Relaxed structures: F-43m LiZnP(110) on R32 Ga7Te10(01-12)

6 cells of LiZnP(110) on 1 of Ga7Te10(01-12), with [1-1-1] along [01-1-1]; the film is strained by +3.8% and +3.2% in the plane and −1.3% along its normal. The learned potential PET-MAD placed the film on the substrate, for up to three pairs of terminations. DFT then relaxed up to 6 Å on each side of the interface, with the rest of the substrate held and the rest of the film rigid, and the same atoms of each slab alone.

The interface (56 Ga, 66 Li, 66 P, 80 Te and 66 Zn atoms), relaxed in r2SCAN+rVV10:
334
Lattice="10.2237 0 0 0 14.3833 0 0 0 64" pbc="T T F"
Te 0.302 5.993 6.941
Ga 4.647 3.674 7.835
Te 7.864 12.611 7.771
Ga 9.065 10.288 8.051
Te 8.714 2.454 8.182
Te 7.324 8.446 8.163
Te 1.292 10.125 8.438
Te 4.728 0.679 8.543
Ga 9.472 0.109 8.626
Ga 1.19 7.513 8.693
Te 3.774 7.214 9.281
Te 2.015 3.575 9.412
Ga 6.684 1.876 9.759
Te 4.523 11.44 9.912
Te 1.132 13.74 10.218
Ga 6.935 12.198 10.314
Ga 2.994 1.349 10.401
Te 6.25 4.316 10.585
Ga 8.119 8.37 10.624
Ga 3.726 4.992 10.753
Te 10.017 6.6 10.886
Ga 4.259 9.128 11.04
Te 8.829 10.8 11.565
Te 7.218 0.077 11.69
Ga 9.834 0.29 12.23
Te 9.843 2.925 12.281
Te 6.194 7.913 12.397
Te 2.182 9.566 12.675
Te 3.702 1.228 12.905
Ga 1.039 7.192 13.143
Te 3.054 5.436 13.3
Ga 1.985 3.023 13.534
Ga 7.157 10.139 13.524
Te 5.43 11.927 14.146
Te 0.318 13.109 14.146
Ga 8.876 3.023 14.758
Ga 3.703 10.139 14.768
Te 7.806 5.436 14.992
Ga 9.821 7.192 15.15
Te 7.158 1.228 15.387
Te 8.678 9.566 15.617
Te 4.666 7.913 15.895
Te 1.009 2.889 16.015
Ga 1.062 0.242 16.099
Te 3.673 0 16.593
Te 2.024 10.773 16.744
Te 4.481 4.233 17.135
Ga 6.587 9.157 17.229
Te 0.924 6.572 17.391
Ga 6.927 4.984 17.474
Ga 2.798 8.413 17.736
Ga 7.956 1.222 17.822
Ga 3.827 12.176 18.084
Te 9.83 13.764 18.167
Ga 4.167 1.965 18.329
Te 6.273 11.425 18.423
Te 8.73 3.581 18.814
Te 7.081 7.192 18.965
Ga 9.692 7.434 19.459
Te 9.745 10.081 19.543
Te 6.088 0.721 19.663
Te 2.076 2.375 19.941
Te 3.596 8.42 20.171
Ga 0.933 0 20.409
Te 2.948 12.628 20.566
Ga 7.051 2.947 20.79
Ga 1.878 10.214 20.8
Te 5.324 4.735 21.412
Te 0.212 5.918 21.412
Ga 3.597 2.947 22.034
Ga 8.77 10.214 22.024
Te 7.7 12.628 22.258
Ga 9.715 0 22.416
Te 7.052 8.42 22.653
Te 8.572 2.375 22.883
Te 4.56 0.721 23.161
Te 0.903 10.081 23.281
Ga 0.956 7.434 23.365
Te 3.567 7.192 23.859
Te 1.918 3.581 24.01
Te 4.375 11.425 24.401
Ga 6.481 1.965 24.495
Ga 6.821 12.176 24.74
Te 0.818 13.764 24.657
Ga 2.692 1.222 25.002
Ga 7.85 8.413 25.088
Ga 3.721 4.984 25.35
Te 9.724 6.572 25.433
Ga 4.061 9.157 25.595
Te 6.167 4.233 25.689
Te 8.624 10.773 26.08
Te 6.975 0 26.231
Ga 9.586 0.242 26.725
Te 9.639 2.889 26.809
Te 5.982 7.913 26.929
Te 1.97 9.566 27.206
Te 3.49 1.228 27.437
Ga 0.827 7.192 27.674
Te 2.842 5.436 27.832
Ga 1.772 3.023 28.066
Ga 6.945 10.139 28.056
Te 5.218 11.927 28.678
Te 0.106 13.109 28.678
Ga 8.664 3.023 29.29
Ga 3.491 10.139 29.3
Te 7.594 5.436 29.523
Ga 9.609 7.192 29.681
Te 6.946 1.228 29.919
Te 8.466 9.566 30.149
Te 4.461 7.922 30.494
Ga 0.76 0.277 30.61
Te 0.776 2.91 30.585
Te 3.402 0.078 30.85
Te 1.73 10.723 31.237
Te 0.711 6.451 31.815
Ga 6.433 9.111 31.762
Te 4.545 4.115 31.884
Ga 7.002 5.179 32.139
Ga 2.432 8.326 32.183
Ga 3.621 12.232 32.215
Ga 7.695 1.284 32.381
Te 9.477 13.732 32.649
Ga 3.676 1.744 32.907
Te 6.003 11.431 32.886
Te 7.123 7.386 33.614
Te 8.435 3.511 33.734
Te 5.787 0.545 34.05
Ga 9.963 7.571 34.596
Te 2.778 12.92 34.605
Te 4.188 4.747 34.729
Te 3.204 8.434 34.735
Ga 0.446 14.334 34.91
Te 1.875 2.162 34.972
Li 5.717 9.636 35.004
Te 9.62 10.531 35.016
Ga 6.122 2.946 35.108
Ga 1.979 10.63 35.468
Li 8.793 2.221 36.927
Li 1.88 7.04 36.885
P 9.548 14.021 37.125
Li 8.598 9.304 37.155
Li 2.154 13.924 37.163
P 9.441 6.85 37.336
P 6.084 2.172 37.358
Zn 3.451 2.31 37.387
P 2.715 4.609 37.447
Li 5.194 4.643 37.363
P 6.077 9.226 37.402
Zn 0.051 11.631 37.478
Zn 7.119 14.329 37.517
Zn 0.364 4.834 37.73
P 2.47 11.427 37.669
Zn 7.107 7.143 37.755
Zn 3.797 9.504 37.86
Zn 0.173 0.864 39.137
P 2.687 0.878 39.207
P 9.518 3.255 39.2
Zn 6.902 10.471 39.243
P 6.117 12.907 39.179
Li 5.162 0.854 39.29
Zn 6.967 3.335 39.297
Zn 0.07 8.021 39.255
P 2.647 8.005 39.319
P 9.39 10.427 39.345
Li 8.607 12.776 39.279
Zn 3.631 12.856 39.259
Li 1.829 3.237 39.36
Li 8.608 5.612 39.365
Zn 3.512 5.716 39.372
P 6.108 5.668 39.356
Li 5.198 7.982 39.4
Li 1.625 10.255 39.54
Li 8.653 2.054 41.237
Li 5.253 11.67 41.242
Li 1.817 14.045 41.232
Zn 6.939 14.065 41.216
P 9.516 14.086 41.2
Zn 3.549 2.083 41.273
P 6.111 2.088 41.254
Li 5.21 4.432 41.299
Zn 0.143 4.483 41.285
P 2.69 4.466 41.314
Li 1.795 6.844 41.303
Zn 6.965 6.905 41.316
P 9.507 6.872 41.297
Li 8.586 9.23 41.3
Zn 3.551 9.286 41.288
P 6.08 9.298 41.299
Zn 0.096 11.696 41.264
P 2.718 11.701 41.265
Zn 0.134 0.891 43.249
Li 5.229 0.867 43.249
Li 1.821 3.265 43.249
Zn 6.949 3.289 43.249
Zn 3.541 5.686 43.249
Li 8.637 5.662 43.249
Zn 0.134 8.083 43.249
Li 5.229 8.059 43.249
Li 1.821 10.456 43.249
Zn 6.949 10.48 43.249
Zn 3.541 12.878 43.249
Li 8.637 12.853 43.249
P 2.695 0.889 43.25
P 9.51 3.287 43.25
P 6.102 5.684 43.25
P 2.695 8.081 43.25
P 9.51 10.478 43.25
P 6.102 12.875 43.25
Zn 3.541 2.09 45.234
P 6.102 2.088 45.236
Li 8.637 2.066 45.234
Zn 0.134 4.487 45.234
P 2.695 4.485 45.236
Li 5.229 4.463 45.234
Li 1.821 6.86 45.234
Zn 6.949 6.885 45.234
P 9.51 6.882 45.236
Zn 3.541 9.282 45.234
P 6.102 9.28 45.236
Li 8.637 9.258 45.234
Zn 0.134 11.679 45.234
P 2.695 11.677 45.236
Li 5.229 11.655 45.234
Li 1.821 14.052 45.234
Zn 6.949 14.076 45.234
P 9.51 14.074 45.236
Zn 0.134 0.891 47.22
P 2.695 0.889 47.221
Li 5.229 0.867 47.22
Li 1.821 3.265 47.22
Zn 6.949 3.289 47.22
P 9.51 3.287 47.221
Zn 3.541 5.686 47.22
P 6.102 5.684 47.221
Li 8.637 5.662 47.22
Zn 0.134 8.083 47.22
P 2.695 8.081 47.221
Li 5.229 8.059 47.22
Li 1.821 10.456 47.22
Zn 6.949 10.48 47.22
P 9.51 10.478 47.221
Zn 3.541 12.878 47.22
P 6.102 12.875 47.221
Li 8.637 12.853 47.22
Zn 3.541 2.09 49.205
P 6.102 2.088 49.206
Li 8.637 2.066 49.205
Zn 0.134 4.487 49.205
P 2.695 4.485 49.206
Li 5.229 4.463 49.205
Li 1.821 6.86 49.205
Zn 6.949 6.885 49.205
P 9.51 6.882 49.206
Zn 3.541 9.282 49.205
P 6.102 9.28 49.206
Li 8.637 9.258 49.205
Zn 0.134 11.679 49.205
P 2.695 11.677 49.206
Li 5.229 11.655 49.205
Li 1.821 14.052 49.205
Zn 6.949 14.076 49.205
P 9.51 14.074 49.206
Zn 0.134 0.891 51.191
P 2.695 0.889 51.192
Li 5.229 0.867 51.191
Li 1.821 3.265 51.191
Zn 6.949 3.289 51.191
P 9.51 3.287 51.192
Zn 3.541 5.686 51.191
P 6.102 5.684 51.192
Li 8.637 5.662 51.191
Zn 0.134 8.083 51.191
P 2.695 8.081 51.192
Li 5.229 8.059 51.191
Li 1.821 10.456 51.191
Zn 6.949 10.48 51.191
P 9.51 10.478 51.192
Zn 3.541 12.878 51.191
P 6.102 12.875 51.192
Li 8.637 12.853 51.191
Zn 3.553 2.103 53.16
P 6.107 2.095 53.151
Li 8.636 2.068 53.167
Zn 0.145 4.5 53.16
P 2.699 4.492 53.151
Li 5.228 4.465 53.167
Li 1.82 6.862 53.167
Zn 6.961 6.898 53.16
P 9.515 6.89 53.151
Zn 3.553 9.295 53.16
P 6.107 9.287 53.151
Li 8.636 9.259 53.167
Zn 0.145 11.692 53.16
P 2.699 11.684 53.151
Li 5.228 11.657 53.167
Li 1.82 14.054 53.167
Zn 6.961 14.089 53.16
P 9.515 14.081 53.151
Li 5.195 0.815 55.08
Li 1.787 3.212 55.08
Li 8.603 5.609 55.08
Li 5.195 8.006 55.08
Li 1.787 10.403 55.08
Li 8.603 12.801 55.08
Zn 0.11 0.856 55.175
P 2.671 0.858 55.193
Zn 6.926 3.253 55.175
P 9.487 3.255 55.193
Zn 3.518 5.651 55.175
P 6.079 5.652 55.193
Zn 0.11 8.048 55.175
P 2.671 8.049 55.193
Zn 6.926 10.445 55.175
P 9.487 10.447 55.193
Zn 3.518 12.842 55.175
P 6.079 12.844 55.193
Zn 3.756 2.382 56.695
Zn 0.348 4.779 56.695
Zn 7.164 7.177 56.695
Zn 3.756 9.574 56.695
Zn 0.348 11.971 56.695
Zn 7.164 14.368 56.695
P 6.093 2.079 57.113
P 2.686 4.476 57.113
P 9.501 6.873 57.113
P 6.093 9.271 57.113
P 2.686 11.668 57.113
P 9.501 14.065 57.113
Li 8.651 2.095 57.297
Li 5.243 4.492 57.297
Li 1.835 6.889 57.297
Li 8.651 9.286 57.297
Li 5.243 11.684 57.297
Li 1.835 14.081 57.297

The strained slab of F-43m LiZnP(110) alone (66 Li, 66 P and 66 Zn atoms), relaxed in r2SCAN+rVV10:
198
Lattice="10.2237 0 0 0 14.3833 0 0 0 33.6" pbc="T T F"
Li 8.737 2.153 6.681
Li 5.33 4.551 6.682
Li 1.921 6.948 6.682
Li 8.736 9.345 6.682
Li 5.329 11.742 6.682
Li 1.922 14.14 6.681
P 6.173 2.129 6.891
P 2.765 4.527 6.891
P 9.58 6.924 6.891
P 6.172 9.321 6.891
P 2.765 11.719 6.891
P 9.581 14.115 6.891
Zn 7.247 0.04 7.341
Zn 3.839 2.437 7.341
Zn 0.431 4.835 7.341
Zn 7.247 7.232 7.341
Zn 3.839 9.629 7.34
Zn 0.432 12.026 7.341
Zn 0.189 0.9 8.83
P 2.756 0.909 8.83
Zn 7.004 3.297 8.829
P 9.571 3.306 8.83
Zn 3.596 5.694 8.829
P 6.163 5.703 8.83
Zn 0.188 8.091 8.829
P 2.756 8.1 8.83
Zn 7.005 10.489 8.83
P 9.572 10.497 8.83
Zn 3.596 12.886 8.829
P 6.164 12.895 8.83
Li 5.275 0.862 8.926
Li 1.867 3.259 8.926
Li 8.682 5.656 8.927
Li 5.274 8.053 8.927
Li 1.867 10.451 8.926
Li 8.683 12.848 8.927
Li 8.717 2.111 10.845
Li 5.309 4.508 10.845
Li 1.901 6.906 10.845
Li 8.717 9.303 10.845
Li 5.309 11.7 10.845
Li 1.901 14.098 10.845
Zn 3.63 2.142 10.863
P 6.186 2.137 10.869
Zn 0.222 4.539 10.863
P 2.778 4.535 10.869
Zn 7.038 6.937 10.863
P 9.594 6.932 10.869
Zn 3.63 9.334 10.863
P 6.186 9.329 10.869
Zn 0.222 11.731 10.863
P 2.778 11.726 10.869
Zn 7.038 14.128 10.863
P 9.594 14.123 10.869
Zn 0.215 0.934 12.833
P 2.776 0.932 12.834
Li 5.31 0.91 12.833
Li 1.902 3.307 12.833
Zn 7.031 3.331 12.833
P 9.592 3.329 12.834
Zn 3.623 5.729 12.833
P 6.184 5.727 12.834
Li 8.718 5.704 12.833
Zn 0.215 8.126 12.833
P 2.776 8.124 12.834
Li 5.31 8.102 12.833
Li 1.902 10.499 12.833
Zn 7.031 10.523 12.833
P 9.592 10.521 12.834
Zn 3.623 12.92 12.833
P 6.184 12.918 12.834
Li 8.718 12.896 12.833
Zn 3.623 2.133 14.818
P 6.184 2.131 14.819
Li 8.718 2.109 14.818
Zn 0.215 4.53 14.818
P 2.776 4.528 14.819
Li 5.31 4.506 14.818
Li 1.902 6.903 14.818
Zn 7.031 6.927 14.818
P 9.592 6.925 14.819
Zn 3.623 9.325 14.818
P 6.184 9.322 14.819
Li 8.718 9.3 14.818
Zn 0.215 11.722 14.818
P 2.776 11.72 14.819
Li 5.31 11.697 14.818
Li 1.902 14.095 14.818
Zn 7.031 14.119 14.818
P 9.592 14.117 14.819
Zn 0.215 0.934 16.804
P 2.776 0.932 16.805
Li 5.31 0.91 16.804
Li 1.902 3.307 16.804
Zn 7.031 3.331 16.804
P 9.592 3.329 16.805
Zn 3.623 5.729 16.804
P 6.184 5.727 16.805
Li 8.718 5.704 16.804
Zn 0.215 8.126 16.804
P 2.776 8.124 16.805
Li 5.31 8.102 16.804
Li 1.902 10.499 16.804
Zn 7.031 10.523 16.804
P 9.592 10.521 16.805
Zn 3.623 12.92 16.804
P 6.184 12.918 16.805
Li 8.718 12.896 16.804
Zn 3.623 2.133 18.789
P 6.184 2.131 18.79
Li 8.718 2.109 18.789
Zn 0.215 4.53 18.789
P 2.776 4.528 18.79
Li 5.31 4.506 18.789
Li 1.902 6.903 18.789
Zn 7.031 6.927 18.789
P 9.592 6.925 18.79
Zn 3.623 9.325 18.789
P 6.184 9.322 18.79
Li 8.718 9.3 18.789
Zn 0.215 11.722 18.789
P 2.776 11.72 18.79
Li 5.31 11.697 18.789
Li 1.902 14.095 18.789
Zn 7.031 14.119 18.789
P 9.592 14.117 18.79
Zn 0.215 0.934 20.774
P 2.776 0.932 20.776
Li 5.31 0.91 20.774
Li 1.902 3.307 20.774
Zn 7.031 3.331 20.774
P 9.592 3.329 20.776
Zn 3.623 5.729 20.774
P 6.184 5.727 20.776
Li 8.718 5.704 20.774
Zn 0.215 8.126 20.774
P 2.776 8.124 20.776
Li 5.31 8.102 20.774
Li 1.902 10.499 20.774
Zn 7.031 10.523 20.774
P 9.592 10.521 20.776
Zn 3.623 12.92 20.774
P 6.184 12.918 20.776
Li 8.718 12.896 20.774
Zn 3.635 2.146 22.744
P 6.189 2.138 22.735
Zn 0.227 4.543 22.744
P 2.781 4.535 22.735
Zn 7.042 6.94 22.744
P 9.596 6.932 22.735
Zn 3.635 9.338 22.744
P 6.189 9.33 22.735
Zn 0.227 11.735 22.744
P 2.781 11.727 22.735
Zn 7.042 14.132 22.744
P 9.596 14.124 22.735
Li 8.717 2.111 22.751
Li 5.309 4.508 22.751
Li 1.901 6.905 22.751
Li 8.717 9.302 22.751
Li 5.309 11.699 22.751
Li 1.901 14.097 22.751
Li 5.276 0.857 24.663
Li 1.868 3.255 24.663
Li 8.684 5.652 24.663
Li 5.276 8.049 24.663
Li 1.868 10.446 24.663
Li 8.684 12.843 24.663
Zn 0.191 0.899 24.759
P 2.752 0.9 24.777
Zn 7.007 3.296 24.759
P 9.568 3.298 24.777
Zn 3.599 5.693 24.759
P 6.16 5.695 24.777
Zn 0.191 8.091 24.759
P 2.752 8.092 24.777
Zn 7.007 10.488 24.759
P 9.568 10.489 24.777
Zn 3.599 12.885 24.759
P 6.16 12.886 24.777
Zn 7.245 0.028 26.279
Zn 3.837 2.425 26.279
Zn 0.429 4.822 26.279
Zn 7.245 7.219 26.279
Zn 3.837 9.617 26.279
Zn 0.429 12.014 26.279
P 6.175 2.122 26.697
P 2.767 4.519 26.697
P 9.583 6.916 26.697
P 6.175 9.313 26.697
P 2.767 11.711 26.697
P 9.583 14.108 26.697
Li 8.732 2.138 26.881
Li 5.324 4.535 26.881
Li 1.916 6.932 26.881
Li 8.732 9.329 26.881
Li 5.324 11.726 26.881
Li 1.916 14.123 26.881
